Relaxed structures: P6/mmm YSi2(10-11) on P-4m2 Si3Ge(112) [diamond structure (110)]

4 cells of YSi2(10-11) on 2 of Si3Ge(112), with [11-2-3] along [1-10]; the film is strained by +2.1% and −3.8% in the plane and +0.6% along its normal. The learned potential PET-MAD placed the film on the substrate, for up to three pairs of terminations. DFT then relaxed up to 6 Å on each side of the interface, with the rest of the substrate held and the rest of the film rigid, and the same atoms of each slab alone.

The strained slab of P6/mmm YSi2(10-11) alone (40 Si and 20 Y atoms), relaxed in r2SCAN+rVV10:
60
Lattice="5.4703 0 0 0 15.5087 0 0 0 25.6" pbc="T T F"
Si 1.92 2.589 6.985
Si 3.288 6.466 6.985
Si 4.655 10.343 6.985
Si 0.552 14.22 6.985
Y 4.753 1.459 7.68
Y 0.65 5.336 7.68
Y 2.018 9.214 7.68
Y 3.385 13.091 7.68
Si 2.071 0.319 7.753
Si 3.438 4.196 7.753
Si 4.806 8.073 7.753
Si 0.703 11.95 7.753
Si 4.653 3.646 9.741
Si 0.55 7.523 9.741
Si 1.918 11.4 9.741
Si 3.286 15.277 9.741
Y 1.958 2.497 10.178
Y 3.325 6.374 10.178
Y 4.693 10.251 10.178
Y 0.59 14.128 10.178
Si 4.716 1.408 10.574
Si 0.614 5.285 10.574
Si 1.981 9.162 10.574
Si 3.349 13.04 10.574
Si 0.577 0.679 12.358
Si 1.944 4.556 12.358
Si 3.312 8.433 12.358
Si 4.68 12.311 12.358
Y 4.685 3.457 12.796
Y 0.583 7.334 12.796
Y 1.95 11.211 12.796
Y 3.318 15.088 12.796
Si 1.955 2.357 13.236
Si 3.323 6.235 13.236
Si 4.691 10.112 13.236
Si 0.588 13.989 13.236
Si 3.364 1.701 14.985
Si 4.732 5.579 14.985
Si 0.629 9.456 14.985
Si 1.997 13.333 14.985
Y 0.63 0.62 15.413
Y 1.998 4.497 15.413
Y 3.365 8.374 15.413
Y 4.733 12.252 15.413
Si 4.765 3.361 15.833
Si 0.663 7.238 15.833
Si 2.03 11.115 15.833
Si 3.398 14.992 15.833
Si 0.568 2.813 17.757
Si 1.935 6.69 17.757
Si 3.303 10.567 17.757
Si 4.67 14.444 17.757
Y 3.314 1.689 17.91
Y 4.681 5.566 17.91
Y 0.579 9.443 17.91
Y 1.946 13.32 17.91
Si 0.644 0.585 18.641
Si 2.011 4.462 18.641
Si 3.379 8.339 18.641
Si 4.746 12.216 18.641
